Relaxed surfaces of Sr3Au2 (R-3)

Miller indices refer to the conventional cell with roughly a = 9.6 Å, c = 18.4 Å. A slab's termination, or an adsorbate's site, needn't be the most stable one. Unless it was free, the lattice is the bulk crystal's, which may come from another functional.

A (10-11) slab (6 Au and 9 Sr atoms), relaxed in r2SCAN:
15
Lattice="8.3247 0 0 -2.7284 7.8649 0 0 0 21.6309" pbc="T T F"
Sr 4.19 0.071 7.923
Au 6.434 2.293 7.894
Sr 4.049 4.34 8.431
Sr 0.045 0.024 9.157
Sr 0.051 4.266 9.576
Au 2.523 1.986 9.874
Au 2.789 6.516 10.444
Sr 5.596 1.941 10.815
Au 5.675 5.232 11.186
Au 0.345 1.897 11.757
Sr 0.088 7.482 12.055
Sr 2.823 3.859 12.474
Sr 4.415 7.408 13.199
Au 4.759 1.59 13.737
Sr -1.322 3.812 13.708

A (10-11) slab with CO2H added as an adsorbate (6 Au, 1 C, 1 H, 2 O and 9 Sr atoms), relaxed in r2SCAN with the first 8 atoms held:
19
Lattice="8.3247 0 0 -2.7284 7.8649 0 0 0 21.6309" pbc="T T F"
Au 6.434 2.293 6.644
Sr 4.19 0.071 6.673
Sr 4.049 4.34 7.181
Sr 0.045 0.024 7.907
Sr 0.051 4.266 8.326
Au 2.523 1.986 8.624
Au 2.789 6.516 9.194
Sr 5.596 1.941 9.565
Au 5.689 5.248 9.915
Au 0.345 1.856 10.513
Sr 0.05 7.474 10.891
Sr 2.878 3.861 11.205
Sr 4.269 7.35 11.99
Sr -1.119 3.933 12.424
Au 4.814 1.749 12.515
C 1.689 5.642 12.906
O 0.439 5.89 12.908
O 2.399 6.47 13.758
H 1.794 7.151 14.125

A (10-11) slab with CO2H added as an adsorbate (6 Au, 1 C, 1 H, 2 O and 9 Sr atoms), relaxed in r2SCAN with the first 8 atoms held:
19
Lattice="8.3247 0 0 -2.7284 7.8649 0 0 0 21.6309" pbc="T T F"
Au 6.434 2.293 6.644
Sr 4.19 0.071 6.673
Sr 4.049 4.34 7.181
Sr 0.045 0.024 7.907
Sr 0.051 4.266 8.326
Au 2.523 1.986 8.624
Au 2.789 6.516 9.194
Sr 5.596 1.941 9.565
Au 5.682 5.234 9.913
Au 0.362 1.834 10.502
Sr 0.116 7.434 10.899
Sr 2.782 3.944 11.271
Sr 4.278 7.316 11.976
Sr -1.164 3.88 12.439
Au 4.784 1.679 12.488
O 0.902 5.304 12.491
C 1.857 5.945 13.076
O 1.429 6.341 14.31
H 2.12 6.888 14.702

A (10-11) slab with CO2H added as an adsorbate (6 Au, 1 C, 1 H, 2 O and 9 Sr atoms), relaxed in r2SCAN with the first 8 atoms held:
19
Lattice="8.3247 0 0 -2.7284 7.8649 0 0 0 21.6309" pbc="T T F"
Au 6.434 2.293 6.644
Sr 4.19 0.071 6.673
Sr 4.049 4.34 7.181
Sr 0.045 0.024 7.907
Sr 0.051 4.266 8.326
Au 2.523 1.986 8.624
Au 2.789 6.516 9.194
Sr 5.596 1.941 9.565
Au 5.725 5.222 9.94
Au 0.351 1.836 10.476
Sr 0.058 7.5 10.766
Sr 2.803 3.877 11.318
Sr 4.374 7.306 11.987
Au 4.769 1.599 12.483
Sr -1.137 3.768 12.466
O 1.011 4.695 13.259
O 3.006 5.666 13.279
C 1.893 5.414 13.807
H 1.678 5.838 14.799

A (10-11) slab with CO2H added as an adsorbate (6 Au, 1 C, 1 H, 2 O and 9 Sr atoms), relaxed in r2SCAN with the first 8 atoms held:
19
Lattice="8.3247 0 0 -2.7284 7.8649 0 0 0 21.6309" pbc="T T F"
Au 6.434 2.293 6.644
Sr 4.19 0.071 6.673
Sr 4.049 4.34 7.181
Sr 0.045 0.024 7.907
Sr 0.051 4.266 8.326
Au 2.523 1.986 8.624
Au 2.789 6.516 9.194
Sr 5.596 1.941 9.565
Au 5.578 5.214 9.827
Au 0.332 1.971 10.497
Sr 0.049 7.5 10.896
Sr 2.814 3.877 11.198
Sr 4.587 7.436 11.975
Au 4.804 1.586 12.483
Sr 6.943 3.958 12.5
O -1.438 6.77 12.942
C -0.992 6.493 14.122
O -0.856 5.342 14.55
H -0.721 7.35 14.762

A (10-11) slab (6 Au and 9 Sr atoms), relaxed in HSE06+D4 with the first 8 atoms held:
15
Lattice="8.3247 0 0 -2.7284 7.8649 0 0 0 21.6309" pbc="T T F"
Au 6.434 2.293 6.644
Sr 4.19 0.071 6.673
Sr 4.049 4.34 7.181
Sr 0.045 0.024 7.907
Sr 0.051 4.266 8.326
Au 2.523 1.986 8.624
Au 2.789 6.516 9.194
Sr 5.596 1.941 9.565
Au 5.669 5.23 9.921
Au 0.348 1.894 10.513
Sr 0.083 7.462 10.816
Sr 2.82 3.875 11.236
Sr 4.421 7.39 11.969
Au 4.76 1.59 12.495
Sr -1.325 3.838 12.46

A (10-11) slab with CO2H added as an adsorbate (6 Au, 1 C, 1 H, 2 O and 9 Sr atoms), relaxed in HSE06+D4 with the first 8 atoms held:
19
Lattice="8.3247 0 0 -2.7284 7.8649 0 0 0 21.6309" pbc="T T F"
Au 6.434 2.293 6.644
Sr 4.19 0.071 6.673
Sr 4.049 4.34 7.181
Sr 0.045 0.024 7.907
Sr 0.051 4.266 8.326
Au 2.523 1.986 8.624
Au 2.789 6.516 9.194
Sr 5.596 1.941 9.565
Au 5.571 5.206 9.831
Au 0.339 1.962 10.497
Sr 0.046 7.484 10.895
Sr 2.804 3.888 11.221
Sr 4.576 7.426 11.987
Au 4.798 1.58 12.496
Sr 6.954 3.941 12.511
O -1.449 6.816 12.951
C -0.995 6.521 14.114
O -0.851 5.369 14.521
H -0.721 7.366 14.766

A (01-12) slab (12 Au and 18 Sr atoms), relaxed in r2SCAN+rVV10:
30
Lattice="8.2636 0 0 0 9.5819 0 0 0 28.3726" pbc="T T F"
Sr 4.23 6.272 8.033
Au 5.658 3.489 8.528
Sr 0.058 5.289 8.633
Au 6.458 7.579 9.83
Sr 2.888 2.509 9.912
Sr 6.961 1.264 10.48
Au 2.53 5.566 10.576
Sr 5.644 4.804 11.236
Sr 3.968 8.278 11.558
Au 0.422 3.777 11.69
Sr 0.139 7.161 12.22
Au 4.51 2.077 12.603
Sr 2.814 4.766 13.642
Sr 1.571 1.21 13.808
Au 5.674 6.528 13.94
Au 2.728 7.844 14.432
Sr 6.831 3.581 14.565
Sr 5.588 0.025 14.731
Au 3.892 2.714 15.769
Sr 8.263 7.212 16.152
Au 7.98 1.014 16.682
Sr 4.434 6.095 16.814
Sr 2.758 9.568 17.136
Au 5.872 8.806 17.796
Sr 1.441 3.527 17.893
Sr 5.514 2.282 18.461
Au 1.943 6.794 18.542
Sr 0.08 9.084 19.74
Au 2.744 1.302 19.845
Sr 4.171 8.1 20.339

A (12-35) slab (30 Au and 45 Sr atoms), relaxed in r2SCAN+rVV10:
75
Lattice="8.2636 0 0 -2.7085 24.7351 0 0 0 27.3413" pbc="T T F"
Sr 1.565 21.911 8.01
Au 2.777 6.995 8.155
Sr 2.543 3.835 8.298
Sr 4.179 9.853 8.434
Sr 5.805 6.079 8.582
Sr 3.015 16.267 8.704
Sr 5.634 21.276 8.852
Au 4.348 13.269 8.961
Au 5.636 18.082 9.214
Sr 6.979 2.383 9.327
Au 3.06 19.411 9.311
Sr 0.288 8.65 9.432
Au 3.718 23.839 9.388
Au 0.369 5.265 9.923
Sr -1.578 15.25 10.006
Sr 1.581 12.646 10.201
Sr 3.852 0.337 10.699
Au 4.551 3.855 10.72
Sr 0.117 19.012 10.736
Au -0.197 22.166 10.666
Au 5.773 8.564 10.985
Sr 3.026 6.757 11.172
Au 2.781 9.956 11.338
Sr 5.612 11.736 11.331
Au 3.84 14.709 11.46
Sr 2.88 21.656 11.485
Sr -2.594 24.119 11.832
Sr 4.327 18.171 11.965
Sr 1.611 3.375 12.331
Au -2.27 20.89 12.277
Sr 6.79 5.884 12.391
Au -0.249 13.14 12.773
Sr 0.083 9.788 13.211
Sr 1.333 15.844 13.21
Sr 5.562 2.474 13.444
Au 1.75 19.358 13.511
Au 2.899 24.05 13.64
Au 2.794 0.654 13.701
Sr 2.847 12.352 13.671
Au 3.943 5.346 13.83
Sr 0.132 22.23 13.897
Sr 4.36 8.861 14.131
Sr 5.61 14.916 14.13
Au 5.942 11.564 14.568
Sr -1.096 18.82 14.95
Sr 4.082 21.329 15.01
Au -0.3 3.814 15.064
Sr 1.367 6.533 15.376
Sr 0.024 0.585 15.509
Sr 2.813 3.048 15.856
Au 1.854 9.995 15.881
Sr 0.081 12.968 16.01
Au 2.913 14.748 16.004
Sr 2.667 17.947 16.169
Au -0.08 16.14 16.356
Sr 5.576 5.692 16.606
Au 1.143 20.849 16.621
Sr 1.842 24.367 16.642
Au 5.89 2.538 16.675
Sr 4.112 12.058 17.14
Sr -0.992 9.454 17.336
Au 5.324 19.439 17.418
Sr 5.406 16.054 17.91
Au 1.975 0.865 17.953
Au 2.633 5.293 18.03
Sr -1.286 22.321 18.014
Au 0.058 6.622 18.127
Au 1.345 11.435 18.381
Sr 0.06 3.428 18.489
Sr 2.678 8.438 18.637
Sr -0.111 18.625 18.759
Sr 1.515 14.851 18.907
Sr 3.15 20.869 19.044
Au 2.916 17.709 19.187
Sr 4.128 2.793 19.331

A (2-1-13) slab (18 Au and 27 Sr atoms), relaxed in r2SCAN+rVV10:
45
Lattice="8.2636 0 0 2.7085 15.6389 0 0 0 26.7888" pbc="T T F"
Sr 5.7 8.292 7.797
Sr 9.728 10.001 7.985
Sr 2.669 1.021 8.243
Sr 6.986 2.789 8.622
Sr 2.464 6.391 9.225
Au 5.678 5.632 9.496
Au 10.878 15.593 9.485
Au 1.545 3.419 9.804
Au 7.941 8.187 9.863
Au 3.789 9.738 9.956
Au 5.276 14.427 10.383
Sr 6.611 11.391 10.521
Sr 2.699 12.714 10.896
Sr 8.183 15.46 11.414
Sr 4.182 3.751 11.513
Sr 8.061 5.212 11.613
Sr 5.344 7.759 11.762
Sr 1.17 1.178 11.967
Sr 9.759 9.215 12.149
Au 2.57 6.288 12.823
Au 4.338 10.58 12.863
Au 8.563 12.635 13.032
Sr 5.417 13.666 13.394
Au 10.535 14.696 13.757
Au 3.787 1.112 13.925
Au 5.556 5.404 13.966
Sr 6.63 2.477 14.64
Sr 6.955 10.514 14.822
Sr 2.781 3.934 15.027
Sr 8.328 6.48 15.176
Sr 3.943 7.942 15.276
Sr 2.651 11.871 15.375
Sr 8.135 14.617 15.893
Sr 1.515 0.302 16.268
Au 5.558 12.904 16.406
Au 4.336 1.954 16.833
Au 8.448 3.506 16.925
Au 6.58 8.273 16.984
Au 2.447 6.06 17.293
Au 8.22 11.739 17.304
Sr 5.662 5.301 17.564
Sr 9.403 8.903 18.166
Sr 5.457 10.671 18.546
Sr 6.661 1.692 18.804
Sr 2.426 3.401 18.992

A (02-21) slab (36 Au and 54 Sr atoms), relaxed in r2SCAN+rVV10:
90
Lattice="13.4662 0 0 -6.6483 17.9099 0 0 0 27.5429" pbc="T T F"
Sr 6.528 17.876 7.718
Sr 3.519 11.969 8.045
Sr 0.137 3.706 8.243
Sr 5.76 1.741 8.296
Sr 9.301 10.553 8.277
Sr 6.059 7.506 8.398
Sr -3.425 16.382 8.501
Au 2.395 1.514 8.671
Au 6.134 10.55 8.801
Sr 9.294 4.057 9.346
Sr -0.698 13.055 9.417
Au -3.863 13.5 9.538
Au 6.129 4.62 9.603
Sr 1.099 7.791 9.744
Au 8.663 1.022 9.849
Au 11.598 1.794 9.828
Au -1.305 10.013 9.852
Au 1.546 10.905 10.112
Sr 4.004 16.384 10.145
Au 7.259 15.94 10.252
Au 3.989 6.833 10.637
Sr 6.737 12.914 10.694
Au 4.139 0.534 10.829
Sr 3.317 3.837 10.784
Au 7.666 9.359 10.84
Sr 10.427 7.73 11.199
Sr 0.873 0.863 11.314
Sr 4.362 9.832 11.304
Sr 0.158 16.754 11.342
Sr -3.34 11.496 11.826
Sr 6.723 2.573 11.861
Sr -0.902 4.323 12.134
Sr -3.509 15.285 12.142
Sr 6.7 6.363 12.168
Sr 2.434 13.196 12.182
Au 9.323 4.482 12.502
Sr 10.13 1.334 12.629
Au -0.83 13.437 12.58
Sr 0.034 10.232 12.713
Au 2.789 16.214 13.266
Au -0.617 7.258 13.368
Sr 2.597 6.637 13.514
Sr 6.039 15.599 13.494
Au 5.334 12.375 13.604
Au 1.943 3.437 13.675
Au 4.808 4.269 13.939
Au 8.199 13.207 13.868
Sr 4.103 1.046 14.048
Sr 7.545 10.008 14.029
Au -2.707 9.387 14.175
Au 7.353 0.431 14.277
Sr 10.108 6.412 14.83
Sr 0.013 15.311 14.914
Au 10.972 3.207 14.963
Au 0.819 12.162 15.041
Sr 0.185 1.36 15.401
Sr 7.708 3.449 15.36
Sr 3.442 10.281 15.375
Sr -2.422 12.322 15.408
Sr 0.016 5.149 15.717
Sr 3.419 14.072 15.682
Sr 5.78 6.813 16.239
Sr -4.197 15.781 16.229
Sr 3.336 17.8 16.201
Sr -0.285 8.914 16.344
Au 2.476 7.285 16.703
Au 6.003 16.11 16.714
Sr 3.405 3.73 16.849
Sr 6.825 12.807 16.759
Au 6.153 9.811 16.906
Au 2.883 0.705 17.291
Sr 6.138 0.261 17.398
Au 8.596 5.74 17.431
Au -2.019 6.631 17.691
Au -1.456 14.851 17.715
Au 1.479 15.623 17.694
Sr 9.043 8.853 17.799
Au 4.013 12.025 17.94
Au 0.539 3.145 18.005
Sr 10.84 3.589 18.126
Sr 0.849 12.588 18.197
Au 4.008 6.095 18.742
Au 7.747 15.13 18.872
Sr 0.101 0.263 19.042
Sr 4.084 9.139 19.145
Sr 4.382 14.904 19.247
Sr 0.841 6.091 19.266
Sr -3.462 12.939 19.299
Sr 6.623 4.675 19.498
Sr -3.034 16.678 19.825

A (0001) slab (24 Au and 36 Sr atoms), relaxed in r2SCAN+rVV10:
60
Lattice="9.5819 0 0 0 16.5963 0 0 0 27.6774" pbc="T T F"
Sr 9.566 0.002 7.545
Sr 3.62 5.114 9.027
Sr 2.566 10.906 9
Sr 3.584 0.721 9.131
Sr 8.22 8.853 9.073
Sr 7.233 2.787 9.203
Sr 8.394 13.126 9.161
Au 0.955 2.475 9.505
Au 1.675 14.557 9.485
Au 6.969 16.183 9.541
Au 1.894 7.885 9.707
Au 5.874 10.985 9.716
Au 6.589 6.028 9.76
Sr 4.761 13.896 10.119
Sr 0.043 5.451 10.255
Sr 4.781 8.305 11.145
Sr 0.02 0.005 11.307
Au 3.857 11.267 11.938
Au 2.716 6.003 12.024
Au 7.814 7.62 12.004
Au 7.512 14.282 11.967
Au 3.064 15.992 12
Au 8.586 2.939 12.073
Sr 1.336 13.141 12.422
Sr 5.973 0.608 12.471
Sr 2.343 2.844 12.458
Sr 1.125 8.917 12.541
Sr 6.031 4.845 12.586
Sr 7.159 11.151 12.55
Sr 4.799 13.848 13.792
Sr 9.574 5.515 13.886
Sr 7.214 8.211 15.127
Sr 3.666 10.446 15.136
Sr 8.342 14.517 15.091
Sr 8.4 2.158 15.206
Sr 2.448 16.518 15.22
Sr 3.455 6.221 15.255
Au 5.787 16.424 15.604
Au 1.727 3.37 15.677
Au 6.861 5.081 15.71
Au 0.934 8.096 15.74
Au 6.559 11.743 15.674
Au 2.075 13.359 15.654
Sr 4.771 2.761 16.37
Sr 0.01 11.057 16.532
Sr 4.748 13.911 17.422
Sr 0.03 5.466 17.559
Au 7.784 13.335 17.918
Au 8.498 8.378 17.961
Au 2.897 11.477 17.97
Au 7.404 3.179 18.136
Au 3.836 0.291 18.172
Au 3.116 4.805 18.193
Sr 1.207 2.045 18.547
Sr 5.979 6.236 18.516
Sr 7.14 16.575 18.475
Sr 6.153 10.51 18.605
Sr 2.224 8.456 18.678
Sr 1.171 14.248 18.651
Sr 4.807 2.764 20.132

A (3-2-15) slab (30 Au and 45 Sr atoms), relaxed in r2SCAN+rVV10:
75
Lattice="8.2636 0 0 2.7085 24.7351 0 0 0 31.2358" pbc="T T F"
Au 5.355 3.665 8.182
Sr 6.77 0.81 8.313
Sr 2.669 1.969 8.671
Sr 8.076 4.91 9.342
Sr 4.089 6.132 9.741
Au 8.023 19.159 10.347
Au 7.222 24.718 10.344
Sr 9.451 16.341 10.548
Au 8.454 2.082 10.629
Sr 5.367 17.436 10.889
Sr 5.364 2.931 11.109
Au 2.287 4.098 11.265
Sr 2.534 20.455 11.441
Sr 6.697 21.769 11.715
Au 6.43 5.844 11.916
Sr 9.706 24.443 12.23
Sr 2.573 0.964 12.59
Sr 1.089 7.267 12.599
Au 7.243 15.544 12.641
Au 8.164 10.183 12.706
Au 2.895 17.667 12.828
Sr 5.435 8.597 13.125
Sr 8.05 18.562 13.294
Sr 8.195 3.651 13.408
Au 4.996 19.661 13.494
Sr 4.079 5.056 13.944
Au 9.167 21.553 13.949
Sr 2.634 11.188 14.004
Au 5.278 2.028 14.133
Sr 6.765 12.604 14.172
Sr 9.76 15.287 14.456
Au 7.048 6.245 14.823
Sr 5.284 16.571 14.832
Au 8.226 0.888 14.901
Sr 3.84 22.65 15.009
Au 2.918 8.09 15.229
Sr 8.125 9.248 15.618
Sr 2.596 19.217 15.606
Sr 8.1 24.015 15.63
Au 5.069 10.407 16.007
Sr 6.856 20.582 16.227
Au 8.025 17.609 16.335
Sr 2.703 1.926 16.404
Au 9.203 12.252 16.413
Sr 6.491 3.21 16.78
Sr 1.222 5.893 17.064
Au 2.709 16.468 17.103
Sr 5.354 7.309 17.232
Sr 3.908 13.441 17.292
Au 9.792 21.679 17.287
Au 5.7 23.571 17.742
Sr 8.056 14.846 17.828
Sr 10.909 24.671 17.942
Sr 2.552 9.9 18.111
Au 5.092 0.83 18.407
Au 8.087 8.314 18.53
Au 0.744 2.953 18.594
Sr 6.898 11.23 18.637
Sr 5.414 17.533 18.646
Sr 9.253 18.789 19.006
Au 1.557 12.653 19.32
Sr 3.999 21.463 19.521
Sr 8.161 22.777 19.795
Au 5.7 14.399 19.97
Sr 2.623 15.566 20.126
Sr 2.62 1.061 20.347
Au 7.797 16.415 20.607
Sr 6.799 2.156 20.688
Au 3.474 18.514 20.892
Au 2.673 24.073 20.888
Sr 3.898 12.365 21.495
Sr 8.174 13.587 21.893
Sr 5.319 16.528 22.564
Sr 9.481 17.687 22.923
Au 2.632 14.832 23.054

A (12-32) slab (24 Au and 36 Sr atoms), relaxed in r2SCAN+rVV10 with the first 29 atoms held:
60
Lattice="12.6531 0 0 -3.5378 12.9932 0 0 0 28.939" pbc="T T F"
Sr -3.484 12.87 12.332
Au 6.753 0.322 12.534
Au 3.151 8.738 12.468
Au -0.875 10.913 12.63
Sr 9.051 2.501 12.694
Sr 3.658 5.513 12.733
Sr 8.94 8.677 12.761
Sr 0.175 7.849 13.209
Sr 5.457 11.013 13.237
Sr 3.602 1.032 13.277
Au 9.99 5.614 13.34
Au 5.9 3.211 13.436
Au 5.964 7.788 13.502
Sr -0.054 3.656 13.638
Sr 1.859 11.018 14.469
Sr 7.31 5.386 15.301
Au 1.292 1.254 15.437
Au 1.356 5.831 15.503
Au 9.919 3.428 15.599
Sr 7.081 1.193 15.73
Sr 3.654 8.01 15.662
Sr -1.738 11.022 15.702
Sr 10.969 0.365 16.178
Sr 3.598 3.528 16.206
Sr 10.858 6.541 16.245
Au 4.593 11.122 16.309
Au 0.503 8.719 16.405
Au 4.105 0.304 16.471
Sr 7.202 9.165 16.607
Sr 7.267 5.4 7.887
Sr -0.001 0.273 8.504
Au 8.711 3.251 9.721
Sr -1.947 9.951 9.689
Au 4.687 5.197 9.787
Au 8.415 7.759 9.784
Sr 9.063 0.026 9.866
Sr 1.867 3.299 9.944
Sr 5.317 8.473 10.113
Sr 5.662 2.244 10.211
Sr 10.809 5.545 10.237
Au 2.62 0.066 10.375
Au 7.689 10.746 10.511
Au 11.456 2.351 10.584
Sr 1.761 11.091 10.743
Sr 7.237 5.494 11.569
Sr 0.025 3.542 17.369
Au 8.422 6.517 18.132
Sr 1.907 10.995 18.221
Au 8.852 11.439 18.168
Au 4.41 9.034 18.424
Sr 9.091 3.373 18.704
Sr 2 0.641 18.831
Sr 1.495 6.867 18.752
Au 11.528 1.226 19.155
Au 2.572 3.942 19.159
Au -1.516 5.723 19.201
Sr 5.471 6.137 19.157
Sr -2.405 8.876 19.333
Sr 6.003 11.66 19.428
Sr -0.007 3.631 21.039
